Relaxed structures from a DFT study of interstitial Zn at the As core of the 90° Shockley partial in GaAs (F-43m)

They can include metastable forms and reference structures, such as a clean host or a free molecule. Learned potentials proposed many of the starting structures, and made any amorphous part.

The defect in the dipole's cell (As288Ga288Zn, charge -3, net moment 1 μB), relaxed in r2SCAN:
577
Lattice="19.6274 -19.6999 0.0151 21.968 19.6999 -0.0305 0 0 16.0337" pbc="T T T"
As 20.424 -16.832 0.02
Ga 22.712 -15.991 0.017
As 22.612 -13.535 0.01
Ga 17.98 -12.724 0.008
As 17.959 -10.263 0.006
Ga 20.279 -9.44 0.004
As 20.321 -6.984 0.006
Ga 15.696 -6.157 0
Ga 29.508 -6.177 0.002
Ga 8.601 -6.118 0.007
Ga 22.641 -6.149 0.002
As 8.516 -3.66 0.013
As 22.761 -3.697 0.008
As 29.545 -3.741 -0.004
Ga 3.849 -2.867 0.009
Ga 18.184 -2.882 0.004
As 38.249 -0.462 -0.015
As 18.511 -0.437 0.003
As 25.364 -0.411 -0.01
Ga 1.213 0.42 0.029
Ga 20.833 0.408 -0.004
As 35.408 2.842 -0.006
As 21.114 2.86 -0.006
Ga 16.625 3.749 -0.005
Ga 23.447 3.693 -0.013
As 16.699 6.183 -0.012
As 23.565 6.152 -0.013
Ga 18.995 6.983 -0.011
Ga 25.894 6.978 -0.016
As 19.026 9.426 -0.016
As 25.94 9.44 -0.017
Ga 28.265 10.265 -0.022
As 14.425 12.63 -0.018
As 28.252 12.729 -0.023
Ga 23.606 13.533 -0.022
Ga 31.86 -3.057 0.052
As 3.531 -0.412 0.083
Ga 7.926 0.406 0.051
As 32.351 -0.661 0.329
Ga 13.873 0.622 0.274
Ga 11.636 0.618 1.309
As 34.569 -0.64 1.583
Ga 12.176 -6.065 1.939
As 12.241 -3.578 1.85
Ga 35.127 -3.031 1.941
Ga 39.397 0.434 1.901
As 10.954 2.94 1.895
Ga 8.696 7.038 1.943
As 20.082 15.91 1.936
As 16.946 -16.854 2.012
Ga 19.26 -16.005 2.031
As 19.144 -13.554 2.015
As 26.04 -13.49 1.987
Ga 14.429 -12.794 2.012
Ga 21.454 -12.721 2.014
As 14.448 -10.3 2.008
As 21.429 -10.266 2.008
As 28.302 -10.231 1.984
Ga 16.78 -9.462 2.014
Ga 30.608 -9.464 1.998
Ga 9.804 -9.402 2.011
Ga 23.734 -9.421 2.007
As 16.831 -6.989 2.019
As 23.774 -6.972 2.006
As 30.604 -7.037 2.006
As 9.828 -6.906 2.007
Ga 32.919 -6.335 2.027
Ga 19.168 -6.169 2.013
Ga 26.083 -6.14 1.999
As 5.051 -3.67 2.024
As 19.296 -3.708 2.022
As 26.185 -3.691 2.002
Ga 21.636 -2.868 2.011
Ga 28.501 -2.875 2.007
Ga 14.68 -2.82 1.98
As 21.912 -0.417 2.019
As 28.682 -0.419 1.96
Ga 17.482 0.399 2.031
Ga 24.257 0.422 1.995
Ga 30.974 0.388 2.036
As 31.594 2.799 1.996
As 4.238 2.875 2.003
As 17.697 2.857 1.997
As 24.585 2.871 1.991
Ga 34.03 3.584 1.953
Ga 20.001 3.688 2.002
Ga 26.953 3.681 1.97
Ga 6.488 3.768 1.961
Ga 13.197 3.829 1.964
As 20.116 6.144 1.994
As 34.046 6.079 1.965
As 13.259 6.248 1.99
As 27.053 6.151 1.983
Ga 15.568 6.984 1.992
Ga 22.427 6.973 1.993
Ga 29.401 6.954 1.972
As 15.582 9.415 1.989
As 22.474 9.43 1.988
As 29.445 9.44 1.978
Ga 17.875 10.23 1.988
Ga 24.787 10.266 1.988
As 17.855 12.672 1.976
As 24.776 12.726 1.987
Ga 20.152 13.472 1.965
Ga 27.091 13.569 1.989
Ga 22.337 16.8 1.967
As 22.065 19.264 1.966
As 32.906 -3.93 2.051
Ga 7.366 -2.789 2.062
As 15.194 -0.408 2.058
Ga 4.697 0.431 2.076
As 7.072 -0.332 2.204
As 11.749 -0.364 3.632
Ga 34.175 0.386 3.834
Ga 11.194 -2.755 3.91
Ga 9.849 3.819 3.924
As 9.84 6.251 3.937
As 20.434 -16.838 4.026
Ga 22.725 -15.992 4.024
As 15.584 -13.692 4.014
As 22.614 -13.539 4.014
Ga 17.922 -12.803 4.017
Ga 24.906 -12.696 4.006
As 10.96 -10.278 4.014
As 17.931 -10.324 4.011
As 24.877 -10.245 4.006
Ga 20.257 -9.474 4.011
Ga 13.285 -9.419 4.001
Ga 27.177 -9.414 3.994
As 20.314 -7.01 4.01
As 27.199 -6.97 4.003
As 13.316 -6.923 3.979
Ga 22.632 -6.159 4.008
Ga 29.506 -6.173 4.009
Ga 15.67 -6.13 4.02
Ga 8.678 -6.009 4.018
As 15.767 -3.661 4.031
As 22.76 -3.704 4.009
As 29.565 -3.726 4.019
As 36.312 -3.741 3.978
As 8.712 -3.5 4.028
Ga 31.874 -2.958 4.031
Ga 3.813 -2.88 4.016
Ga 18.149 -2.866 4.022
Ga 25.083 -2.861 4.007
As 38.655 -0.577 3.968
As 3.488 -0.422 4.02
As 25.345 -0.41 4.007
Ga 1.17 0.409 4.011
Ga 14.045 0.394 4.046
Ga 20.817 0.409 4.043
Ga 27.675 0.425 4.011
As 35.128 2.712 3.975
As 14.268 2.871 3.953
As 21.123 2.861 4.006
As 28.063 2.868 4.004
As 7.568 3.007 3.99
Ga 37.618 3.493 3.99
Ga 16.567 3.674 3.995
Ga 23.456 3.697 4
Ga 30.453 3.652 4.021
As 16.674 6.127 3.993
As 30.538 6.128 3.997
As 23.578 6.159 3.996
Ga 32.89 6.923 3.992
Ga 12.132 7.038 3.993
Ga 18.974 6.954 3.998
Ga 25.908 6.989 3.991
As 19.013 9.406 3.992
As 12.132 9.463 3.993
As 25.962 9.459 3.989
Ga 14.451 10.204 4.001
Ga 21.316 10.232 3.993
Ga 28.293 10.301 3.984
As 14.447 12.627 4.012
As 21.294 12.684 3.99
As 28.311 12.785 3.985
Ga 16.715 13.5 3.976
Ga 23.589 13.523 3.988
As 23.491 15.977 3.985
Ga 19.015 16.683 3.978
As 31.924 -0.481 4.058
As 18.478 -0.42 4.086
Ga 8.094 0.623 4.289
Zn 36.531 -0.368 4.745
Ga 10.322 0.613 5.33
As 10.934 2.94 5.905
As 16.932 -16.903 6.028
Ga 19.24 -16.023 6.019
As 19.135 -13.567 6.021
As 26.037 -13.491 6.022
Ga 14.418 -12.807 6.013
Ga 21.447 -12.73 6.017
As 14.446 -10.311 5.996
As 21.423 -10.272 6.015
As 28.305 -10.238 5.994
Ga 16.777 -9.474 6.01
Ga 9.804 -9.405 6.018
Ga 23.728 -9.424 6.006
Ga 30.606 -9.449 6.008
As 16.836 -7.004 6.006
As 23.767 -6.974 6.012
As 30.603 -7.025 6.012
As 9.826 -6.911 6.021
Ga 32.905 -6.272 6.012
Ga 19.172 -6.177 6.012
Ga 12.172 -6.068 6.002
Ga 26.077 -6.142 6.008
As 32.896 -3.861 6.034
As 5.023 -3.701 6.012
As 19.305 -3.719 6.01
As 26.176 -3.694 6.014
As 12.228 -3.578 6.001
Ga 35.152 -3.022 6.019
Ga 21.644 -2.878 6.014
Ga 28.487 -2.87 6.029
Ga 7.324 -2.812 6.01
As 21.945 -0.428 6.024
As 28.718 -0.423 6.037
Ga 24.263 0.426 6.018
As 31.575 2.779 6.038
As 4.229 2.879 6.017
As 17.674 2.854 6.009
As 24.577 2.876 6.012
Ga 33.998 3.537 6.026
Ga 13.223 3.728 5.967
Ga 19.993 3.676 6.007
Ga 26.931 3.701 6.017
Ga 6.49 3.769 6.018
As 34.044 6.048 6.003
As 20.111 6.136 6.003
As 13.248 6.177 5.983
As 27.046 6.166 6.005
Ga 8.7 7.025 5.957
Ga 15.553 6.954 5.996
Ga 22.426 6.963 6.002
Ga 29.389 6.98 6.004
As 15.582 9.389 5.999
As 22.471 9.42 5.998
As 29.439 9.457 5.996
Ga 17.87 10.23 5.991
Ga 24.783 10.252 5.996
As 17.852 12.677 5.988
As 24.764 12.71 5.992
Ga 20.15 13.481 6.011
Ga 27.077 13.544 5.986
As 20.081 15.922 6.03
Ga 22.346 16.8 6.008
As 22.148 19.267 6.049
Ga 14.635 -2.791 6.058
As 34.689 -0.617 6.135
As 6.778 -0.4 6.088
Ga 4.503 0.418 6.058
Ga 17.299 0.409 6.083
Ga 39.454 0.37 6.077
As 14.908 -0.338 6.202
Ga 31.065 0.323 6.177
As 10.211 -0.386 7.631
Ga 10.823 -2.778 7.908
Ga 9.863 3.789 7.925
As 20.424 -16.837 8.034
Ga 22.71 -15.993 8.029
As 15.641 -13.582 8.018
As 22.611 -13.538 8.022
Ga 17.961 -12.742 8.025
Ga 24.892 -12.668 8.013
As 10.961 -10.275 8.026
As 17.949 -10.278 8.02
As 24.869 -10.228 8.012
Ga 13.295 -9.451 8.004
Ga 20.271 -9.448 8.02
Ga 27.172 -9.415 7.997
As 13.349 -6.97 7.982
As 20.316 -6.99 8.022
As 27.194 -6.977 8.009
Ga 15.695 -6.161 8.013
Ga 22.636 -6.153 8.02
Ga 29.498 -6.182 8.018
Ga 8.6 -6.119 8.026
As 29.558 -3.751 8.018
As 36.272 -3.803 8.032
As 8.515 -3.66 8.031
As 15.825 -3.701 8.011
As 22.756 -3.699 8.026
Ga 3.849 -2.87 8.038
Ga 18.186 -2.884 8.02
Ga 25.08 -2.86 8.025
Ga 31.836 -2.913 8.035
As 38.237 -0.462 8.014
As 18.517 -0.438 8.022
As 25.328 -0.409 8.037
Ga 20.842 0.407 8.022
Ga 27.654 0.42 8.049
As 35.362 2.775 7.981
As 7.623 2.888 7.998
As 21.117 2.858 8.017
As 28.065 2.865 8.027
As 14.344 3.005 8.004
Ga 37.684 3.649 7.994
Ga 16.628 3.748 8.012
Ga 23.45 3.691 8.024
Ga 30.458 3.66 8.042
As 23.568 6.15 8.013
As 30.538 6.135 8.015
As 9.831 6.224 7.957
As 16.701 6.182 8.008
Ga 32.892 6.926 8.011
Ga 12.127 7.009 7.983
Ga 18.995 6.987 8.004
Ga 25.897 6.973 8.018
As 12.125 9.441 7.99
As 19.024 9.433 8
As 25.94 9.436 8.007
Ga 14.437 10.2 7.995
Ga 21.328 10.241 8.007
Ga 28.265 10.261 8.009
As 14.427 12.623 7.992
As 21.31 12.687 8.012
As 28.251 12.726 8
Ga 16.704 13.466 8.001
Ga 23.605 13.529 8.003
As 23.522 15.981 8.009
Ga 18.885 16.782 8.004
As 32.261 -0.538 8.069
As 3.541 -0.415 8.122
Ga 35.86 0.332 8.08
Ga 1.227 0.419 8.1
Ga 7.924 0.405 8.07
Ga 13.873 0.622 8.289
Ga 11.636 0.618 9.324
As 12.242 -3.579 9.864
As 10.954 2.94 9.911
As 16.955 -16.847 10.023
Ga 19.255 -16.001 10.032
As 19.151 -13.546 10.026
As 26.039 -13.49 10.002
Ga 14.435 -12.782 10.025
Ga 21.457 -12.717 10.024
As 14.452 -10.291 10.017
As 21.432 -10.262 10.022
As 28.303 -10.23 9.998
Ga 16.784 -9.454 10.027
Ga 30.61 -9.457 10.01
Ga 9.807 -9.401 10.034
Ga 23.736 -9.42 10.022
As 16.833 -6.983 10.033
As 23.774 -6.971 10.023
As 30.61 -7.032 10.016
As 9.829 -6.906 10.024
Ga 32.916 -6.284 10.008
Ga 19.171 -6.164 10.029
Ga 12.178 -6.065 9.952
Ga 26.083 -6.141 10.017
As 32.908 -3.887 10.004
As 5.054 -3.67 10.047
As 19.299 -3.705 10.039
As 26.186 -3.694 10.025
Ga 21.64 -2.866 10.035
Ga 28.502 -2.877 10.023
Ga 35.132 -2.94 10.028
Ga 14.681 -2.821 9.993
Ga 31.067 0.306 9.973
Ga 17.481 0.399 10.047
Ga 39.336 0.402 10.003
As 31.645 2.751 10.005
As 4.236 2.876 10.019
As 17.696 2.857 10.015
As 24.587 2.869 10.033
Ga 34.098 3.503 10.001
Ga 19.999 3.688 10.022
Ga 6.486 3.769 9.976
Ga 13.197 3.83 9.981
As 34.073 6.031 9.997
As 20.115 6.145 10.01
As 27.054 6.149 10.025
As 13.258 6.249 10.007
Ga 8.696 7.04 9.957
Ga 15.566 6.988 10.01
Ga 22.426 6.972 10.017
Ga 29.404 6.953 10.038
As 15.58 9.42 10.008
As 22.475 9.428 10.012
As 29.447 9.44 10.015
Ga 17.874 10.233 10.008
Ga 24.786 10.267 10.011
As 17.85 12.672 10.008
As 24.777 12.726 10.01
Ga 20.133 13.511 10.003
Ga 27.092 13.569 10.01
As 20.047 15.959 10.002
Ga 22.319 16.807 10
As 22.025 19.264 10.011
Ga 7.369 -2.788 10.081
As 34.709 -0.545 10.063
As 15.194 -0.408 10.073
As 21.917 -0.416 10.053
As 28.729 -0.43 10.05
Ga 4.705 0.434 10.106
Ga 24.264 0.419 10.063
Ga 26.956 3.678 10.054
As 7.078 -0.33 10.227
As 11.75 -0.364 11.646
As 32.27 -0.641 11.835
Ga 11.198 -2.756 11.926
Ga 35.939 0.341 11.933
Ga 9.847 3.822 11.94
As 20.429 -16.828 12.037
Ga 22.72 -15.989 12.038
As 15.664 -13.561 12.025
As 22.614 -13.535 12.029
Ga 17.979 -12.729 12.029
Ga 24.905 -12.697 12.021
As 10.969 -10.279 12.028
As 17.963 -10.269 12.027
As 24.875 -10.248 12.022
Ga 13.291 -9.409 12.012
Ga 20.282 -9.443 12.027
Ga 27.173 -9.422 12.009
As 20.329 -6.987 12.028
As 27.194 -6.984 12.019
As 13.319 -6.916 11.993
Ga 29.497 -6.186 12.017
Ga 15.674 -6.124 12.035
Ga 22.646 -6.145 12.027
Ga 8.681 -6.006 12.034
As 29.534 -3.758 12.037
As 36.267 -3.775 12.024
As 15.768 -3.656 12.047
As 22.773 -3.695 12.03
As 8.716 -3.499 12.044
Ga 31.833 -3.005 11.999
Ga 3.81 -2.872 12.034
Ga 18.15 -2.864 12.039
Ga 25.096 -2.852 12.037
As 3.477 -0.417 12.04
As 25.405 -0.412 12.05
As 38.278 -0.441 12.01
Ga 1.154 0.417 12.032
As 28.124 2.823 12.047
As 35.414 2.794 11.993
As 14.266 2.871 11.969
As 21.117 2.862 12.027
As 7.566 3.009 12.007
Ga 30.547 3.562 12.041
Ga 16.563 3.676 12.011
Ga 23.45 3.697 12.03
Ga 37.715 3.675 11.991
As 16.671 6.13 12.01
As 30.575 6.073 12.035
As 23.575 6.157 12.017
As 9.838 6.253 11.953
Ga 32.915 6.919 11.999
Ga 12.129 7.042 12.009
Ga 18.972 6.951 12.013
Ga 25.903 6.995 12.017
As 19.013 9.401 12.007
As 12.127 9.466 12.009
As 25.963 9.463 12.011
Ga 14.44 10.222 12.013
Ga 21.31 10.239 12.01
Ga 28.293 10.308 12.008
As 14.427 12.645 12.01
As 21.289 12.693 12.006
As 28.314 12.789 12.006
Ga 16.702 13.49 12.011
Ga 23.586 13.529 12.006
As 23.489 15.983 12.005
Ga 18.887 16.801 11.999
As 18.472 -0.418 12.104
Ga 14.044 0.393 12.061
Ga 20.808 0.41 12.066
Ga 27.79 0.354 12.156
Ga 8.101 0.627 12.308
Ga 10.327 0.616 13.347
As 10.934 2.944 13.921
As 16.952 -16.84 14.039
Ga 19.258 -16.003 14.043
As 19.153 -13.545 14.037
As 26.037 -13.486 14.04
Ga 14.474 -12.733 14.023
Ga 21.46 -12.718 14.036
As 14.47 -10.259 14.015
As 21.433 -10.261 14.033
As 28.31 -10.232 14.011
Ga 9.807 -9.401 14.026
Ga 16.8 -9.442 14.029
Ga 23.736 -9.418 14.024
Ga 30.611 -9.436 14.026
As 16.847 -6.98 14.025
As 23.776 -6.969 14.03
As 30.615 -7.009 14.027
As 9.828 -6.908 14.035
Ga 32.921 -6.251 14.029
Ga 19.182 -6.163 14.03
Ga 12.175 -6.068 14.019
Ga 26.087 -6.139 14.024
As 32.902 -3.831 14.031
As 5.027 -3.697 14.024
As 19.31 -3.709 14.028
As 26.197 -3.697 14.034
As 12.23 -3.578 14.018
Ga 21.649 -2.871 14.031
Ga 35.126 -2.901 14.003
Ga 7.328 -2.81 14.025
Ga 28.488 -2.797 14.028
As 21.947 -0.424 14.039
As 34.924 -0.442 13.958
Ga 32.511 0.329 14.05
Ga 24.27 0.418 14.026
Ga 39.346 0.409 14.018
As 31.855 2.757 14.037
As 4.227 2.884 14.033
As 17.668 2.854 14.026
As 24.592 2.871 14.024
Ga 34.192 3.629 13.998
Ga 13.223 3.731 13.984
Ga 19.985 3.677 14.023
Ga 26.957 3.695 14.016
Ga 6.489 3.773 14.035
As 20.107 6.136 14.019
As 34.123 6.113 14.003
As 13.246 6.18 13.999
As 27.052 6.162 14.016
Ga 8.702 7.031 13.975
Ga 15.549 6.962 14.011
Ga 22.42 6.965 14.015
Ga 29.401 6.966 14.006
As 15.576 9.399 14.011
As 22.47 9.42 14.008
As 29.446 9.448 14.008
Ga 17.873 10.217 14.01
Ga 24.781 10.258 14.01
As 17.856 12.658 14
As 24.766 12.714 14.004
Ga 20.135 13.514 14.008
Ga 27.078 13.551 14
As 20.052 15.968 14.001
Ga 22.326 16.818 14.011
As 22.061 19.281 14.031
Ga 14.635 -2.791 14.075
As 6.782 -0.397 14.101
As 29.08 -0.449 14.054
Ga 4.51 0.423 14.066
Ga 17.291 0.409 14.099
As 14.902 -0.338 14.219
As 10.213 -0.385 15.648
Ga 10.824 -2.777 15.925
Ga 27.728 0.361 15.89
Ga 35.957 0.425 15.926
Ga 9.863 3.79 15.942
As 15.66 -13.545 16.039
Ga 24.894 -12.665 16.033
As 10.962 -10.264 16.034
As 24.872 -10.224 16.032
Ga 13.299 -9.444 16.026
Ga 27.177 -9.412 16.016
As 13.35 -6.964 16.004
As 27.202 -6.973 16.028
As 36.27 -3.804 15.98
As 15.824 -3.699 16.03
Ga 25.084 -2.855 16.025
As 28.099 2.829 15.999
As 7.623 2.889 16.014
As 14.343 3.004 16.021
Ga 30.507 3.594 15.981
Ga 37.724 3.696 16.011
As 30.56 6.094 15.993
As 9.831 6.226 15.974
Ga 32.897 6.942 15.99
Ga 12.128 7.011 16.001
As 12.124 9.444 16.008
Ga 14.436 10.204 16.013
Ga 21.328 10.24 16.01
As 21.312 12.686 15.998
Ga 16.707 13.459 15.997
As 23.522 15.987 16.003
Ga 18.885 16.772 16.003
